Relaxed structures from a DFT study of Hf(NH2)Cl3 adsorbed on Hf/N-terminated HfN(100)

They can include metastable forms and reference structures, such as a clean host or a free molecule. Learned potentials proposed many of the starting structures, and made any amorphous part.

A slab (Cl3H2Hf41N41), relaxed in rev-vdW-DF2 with the first 40 atoms held:
87
Lattice="10.1277 0 0 0 10.1277 0 0 0 22.5" pbc="T T F"
N 0.01 0 6
Hf 5.074 0 6
N 3.048 1.013 6
Hf 8.112 1.013 6
Hf 1.023 2.026 6
N 6.087 2.026 6
Hf 4.061 3.038 6
N 9.125 3.038 6
N 2.035 4.051 6
Hf 7.099 4.051 6
Hf 0.01 5.064 6
N 5.074 5.064 6
Hf 3.048 6.077 6
N 8.112 6.077 6
N 1.023 7.089 6
Hf 6.087 7.089 6
N 4.061 8.102 6
Hf 9.125 8.102 6
Hf 2.035 9.115 6
N 7.099 9.115 6
Hf 0.01 0 8.265
N 5.074 0 8.265
Hf 3.048 1.013 8.265
N 8.112 1.013 8.265
N 1.023 2.026 8.265
Hf 6.087 2.026 8.265
N 4.061 3.038 8.265
Hf 9.125 3.038 8.265
Hf 2.035 4.051 8.265
N 7.099 4.051 8.265
N 0.01 5.064 8.265
Hf 5.074 5.064 8.265
N 3.048 6.077 8.265
Hf 8.112 6.077 8.265
Hf 1.023 7.089 8.265
N 6.087 7.089 8.265
Hf 4.061 8.102 8.265
N 9.125 8.102 8.265
N 2.035 9.115 8.265
Hf 7.099 9.115 8.265
Hf 8.117 0.977 10.524
Hf 1.014 2.012 10.515
Hf 4.063 3.038 10.519
Hf 7.11 4.064 10.515
Hf 0.003 5.094 10.52
Hf 3.035 6.087 10.517
Hf 6.119 7.102 10.524
Hf 2.006 9.107 10.521
Hf 5.09 10.117 10.517
N 0.008 0.001 10.56
N 3.049 1.006 10.56
N 6.096 2.025 10.559
N 9.125 3.037 10.565
N 2.029 4.051 10.561
N 5.075 5.073 10.56
N 8.115 6.075 10.56
N 1.023 7.092 10.56
N 4.062 8.102 10.563
N 7.095 9.114 10.553
Hf 9.125 8.102 10.672
Hf 3.059 1.02 12.697
Hf 6.078 2.036 12.694
Hf 9.126 3.036 12.696
Hf 2.045 4.043 12.698
Hf 5.068 5.056 12.696
Hf 4.057 8.102 12.695
Hf 0.037 0.037 12.821
N 5.054 0.009 12.817
N 8.101 1.039 12.804
N 1.038 2.051 12.798
N 4.062 3.039 12.846
N 7.09 4.023 12.798
N 0.023 5.03 12.792
Hf 8.096 6.034 12.821
N 3.081 6.062 12.8
Hf 1.067 7.066 12.825
N 6.059 7.081 12.804
N 2.069 9.125 12.793
N 9.124 8.102 12.884
Hf 7.064 9.134 12.855
Hf 9.141 8.095 14.98
N 7.189 9.068 15.147
Cl 0.044 0.193 15.452
Cl 7.987 5.93 15.452
Cl 1.233 6.989 15.456
H 6.431 8.523 15.57
H 7.168 10.001 15.571

A slab (Cl3H2Hf41N41), relaxed in rev-vdW-DF2 with the first 40 atoms held:
87
Lattice="10.1277 0 0 0 10.1277 0 0 0 22.5" pbc="T T F"
N 0.01 0 6
Hf 5.074 0 6
N 3.048 1.013 6
Hf 8.112 1.013 6
Hf 1.023 2.026 6
N 6.087 2.026 6
Hf 4.061 3.038 6
N 9.125 3.038 6
N 2.035 4.051 6
Hf 7.099 4.051 6
Hf 0.01 5.064 6
N 5.074 5.064 6
Hf 3.048 6.077 6
N 8.112 6.077 6
N 1.023 7.089 6
Hf 6.087 7.089 6
N 4.061 8.102 6
Hf 9.125 8.102 6
Hf 2.035 9.115 6
N 7.099 9.115 6
Hf 0.01 0 8.265
N 5.074 0 8.265
Hf 3.048 1.013 8.265
N 8.112 1.013 8.265
N 1.023 2.026 8.265
Hf 6.087 2.026 8.265
N 4.061 3.038 8.265
Hf 9.125 3.038 8.265
Hf 2.035 4.051 8.265
N 7.099 4.051 8.265
N 0.01 5.064 8.265
Hf 5.074 5.064 8.265
N 3.048 6.077 8.265
Hf 8.112 6.077 8.265
Hf 1.023 7.089 8.265
N 6.087 7.089 8.265
Hf 4.061 8.102 8.265
N 9.125 8.102 8.265
N 2.035 9.115 8.265
Hf 7.099 9.115 8.265
Hf 8.115 1.008 10.532
Hf 1.023 2.026 10.536
Hf 4.058 3.046 10.537
Hf 7.109 4.065 10.54
Hf 0.007 5.073 10.516
Hf 3.048 6.08 10.514
N 1.021 7.088 10.481
Hf 6.095 7.084 10.543
Hf 9.125 8.088 10.516
Hf 2.031 9.112 10.512
Hf 5.067 10.123 10.535
N 3.045 1.017 10.565
N 6.087 2.029 10.566
N 9.128 3.036 10.564
N 2.034 4.053 10.597
N 5.078 5.067 10.569
N 8.115 6.077 10.602
N 4.064 8.101 10.6
N 7.096 9.111 10.564
N 0.009 10.124 10.595
Hf 3.045 1.023 12.719
Hf 6.084 2.025 12.712
Hf 9.128 3.017 12.712
N 10.125 5.036 12.743
Hf 5.083 5.067 12.722
Hf 1.05 7.098 12.681
N 9.097 8.112 12.742
Hf 7.085 9.123 12.712
N 8.107 1.005 12.848
N 1.02 2.024 12.844
Hf 2.022 4.087 12.815
N 3.072 6.065 12.762
Hf 4.021 8.097 12.82
N 2.042 9.139 12.762
Hf 0.014 10.087 12.813
N 5.065 0.004 12.855
N 4.063 3.048 12.855
N 7.113 4.056 12.863
Hf 8.177 6.093 12.903
N 6.096 7.089 12.858
N 8.782 6.3 15.217
Cl 1.553 4.611 15.582
Hf 0.739 6.996 15.561
Cl 3.196 7.81 15.553
Cl 10.09 9.393 15.581
H 8.635 5.389 15.674
H 8.113 6.936 15.673
